Relaxed structures from a DFT study of these cases:
- I in place of one Nb atom in the top plane of the Nb(110) surface
- I in place of one Nb atom 2.2 Å below the Nb(110) surface
- I in place of one Nb atom 4.6 Å below the Nb(110) surface

They can include metastable forms, forms that only their symmetry keeps from distorting, and reference structures, such as a clean host or a free molecule. Many lattices were held, and may come from another functional. Learned potentials proposed many of the starting structures, and made any amorphous part.

A slab (1 I and 47 Nb atoms), relaxed in rev-vdW-DF2 with the first 16 atoms held:
48
Lattice="8.0564 0 0 -2.6855 7.5957 0 0 0 25.1" pbc="T T F"
Nb 4.028 0 5.5
Nb 6.714 0.949 5.5
Nb 1.343 1.899 5.5
Nb 4.028 2.848 5.5
Nb -1.343 3.798 5.5
Nb 1.343 4.747 5.5
Nb 4.028 5.697 5.5
Nb -1.343 6.646 5.5
Nb 0 0 7.826
Nb 2.686 0.949 7.826
Nb 5.371 1.899 7.826
Nb 0 2.848 7.826
Nb 2.686 3.798 7.826
Nb 5.371 4.747 7.826
Nb 0 5.697 7.826
Nb 2.686 6.646 7.826
Nb 4.028 0.001 10.148
Nb 4.03 2.847 10.149
Nb 6.713 3.798 10.149
Nb 1.339 4.75 10.141
Nb 6.716 0.948 10.163
Nb 1.338 1.894 10.155
Nb 4.031 5.703 10.155
Nb -1.345 6.648 10.166
Nb 2.685 3.797 12.435
Nb 8.052 0.002 12.533
Nb 2.671 0.93 12.481
Nb 5.372 1.897 12.464
Nb -0.017 2.835 12.483
Nb 5.383 4.766 12.482
Nb -0.004 5.698 12.456
Nb 2.691 6.665 12.483
Nb 4.007 0.005 14.791
Nb 1.35 1.937 14.802
Nb 4.027 2.848 14.791
Nb 6.701 3.814 14.791
Nb 1.323 4.759 14.774
Nb 3.994 5.675 14.802
Nb 6.705 0.954 14.875
Nb -1.369 6.663 14.853
Nb 2.698 1.009 17.001
Nb -0.018 2.933 16.952
Nb 5.317 4.714 17.001
Nb 2.598 6.633 16.952
Nb 5.303 1.946 17.063
Nb 2.659 3.816 17.056
Nb 0.011 5.687 17.079
I -1.896 7.037 18.778

A slab (1 I and 47 Nb atoms), relaxed in rev-vdW-DF2 with the first 16 atoms held:
48
Lattice="8.0564 0 0 -2.6855 7.5957 0 0 0 25.1" pbc="T T F"
Nb 4.028 0 5.5
Nb 6.714 0.949 5.5
Nb 1.343 1.899 5.5
Nb 4.028 2.848 5.5
Nb -1.343 3.798 5.5
Nb 1.343 4.747 5.5
Nb 4.028 5.697 5.5
Nb -1.343 6.646 5.5
Nb 0 0 7.826
Nb 2.686 0.949 7.826
Nb 5.371 1.899 7.826
Nb 0 2.848 7.826
Nb 2.686 3.798 7.826
Nb 5.371 4.747 7.826
Nb 0 5.697 7.826
Nb 2.686 6.646 7.826
Nb 4.006 0.016 10.13
Nb -1.318 3.781 10.13
Nb 4.029 5.696 10.146
Nb 6.719 0.948 10.163
Nb 1.343 1.898 10.167
Nb 4.024 2.849 10.163
Nb 1.346 4.742 10.163
Nb -1.344 6.65 10.163
Nb 5.419 4.713 12.412
Nb 2.642 6.677 12.413
Nb 2.675 0.957 12.514
Nb 5.373 1.897 12.481
Nb 0.015 2.838 12.514
Nb 2.69 3.799 12.506
Nb 0.002 5.695 12.481
Nb 5.371 7.591 12.506
I 4.032 5.694 14.709
Nb 6.694 3.812 14.829
Nb 1.369 7.577 14.83
Nb 6.722 0.996 14.875
Nb 1.346 1.897 14.852
Nb 4.027 2.797 14.875
Nb 1.301 4.724 14.875
Nb -1.295 6.665 14.875
Nb 0.042 0.051 17.135
Nb 2.679 0.954 17.11
Nb 0.015 2.838 17.11
Nb 2.651 3.741 17.135
Nb 5.438 4.7 17.081
Nb 2.627 6.688 17.08
Nb 5.375 1.896 17.151
Nb 0.004 5.694 17.151

A slab (1 I and 47 Nb atoms), relaxed in rev-vdW-DF2 with the first 16 atoms held:
48
Lattice="8.0564 0 0 -2.6855 7.5957 0 0 0 25.1" pbc="T T F"
Nb 4.028 0 5.5
Nb 6.714 0.949 5.5
Nb 1.343 1.899 5.5
Nb 4.028 2.848 5.5
Nb -1.343 3.798 5.5
Nb 1.343 4.747 5.5
Nb 4.028 5.697 5.5
Nb -1.343 6.646 5.5
Nb 0 0 7.826
Nb 2.686 0.949 7.826
Nb 5.371 1.899 7.826
Nb 0 2.848 7.826
Nb 2.686 3.798 7.826
Nb 5.371 4.747 7.826
Nb 0 5.697 7.826
Nb 2.686 6.646 7.826
Nb 6.738 0.932 10.106
Nb 4.004 2.865 10.106
Nb -1.332 3.813 10.149
Nb 1.332 7.58 10.149
Nb 1.343 1.899 10.156
Nb 1.344 4.747 10.178
Nb 4.028 5.696 10.156
Nb -1.343 6.646 10.179
Nb 8.028 0.019 12.507
Nb 2.628 0.928 12.508
I 5.372 1.898 12.481
Nb 0.058 2.868 12.508
Nb 2.715 3.776 12.507
Nb 5.372 4.807 12.508
Nb 0.001 5.696 12.505
Nb 2.686 6.584 12.508
Nb 1.345 4.745 14.848
Nb -1.342 6.645 14.848
Nb 6.736 0.933 14.905
Nb 1.344 1.897 14.861
Nb 4.009 2.861 14.905
Nb -1.339 3.799 14.855
Nb 4.03 5.695 14.861
Nb 1.342 7.59 14.854
Nb 2.697 0.946 17.088
Nb 5.373 1.896 17.112
Nb -0.007 2.845 17.088
Nb 2.664 3.812 17.139
Nb 5.376 4.735 17.088
Nb 0.002 5.694 17.112
Nb 2.684 6.652 17.088
Nb -2.659 7.576 17.139
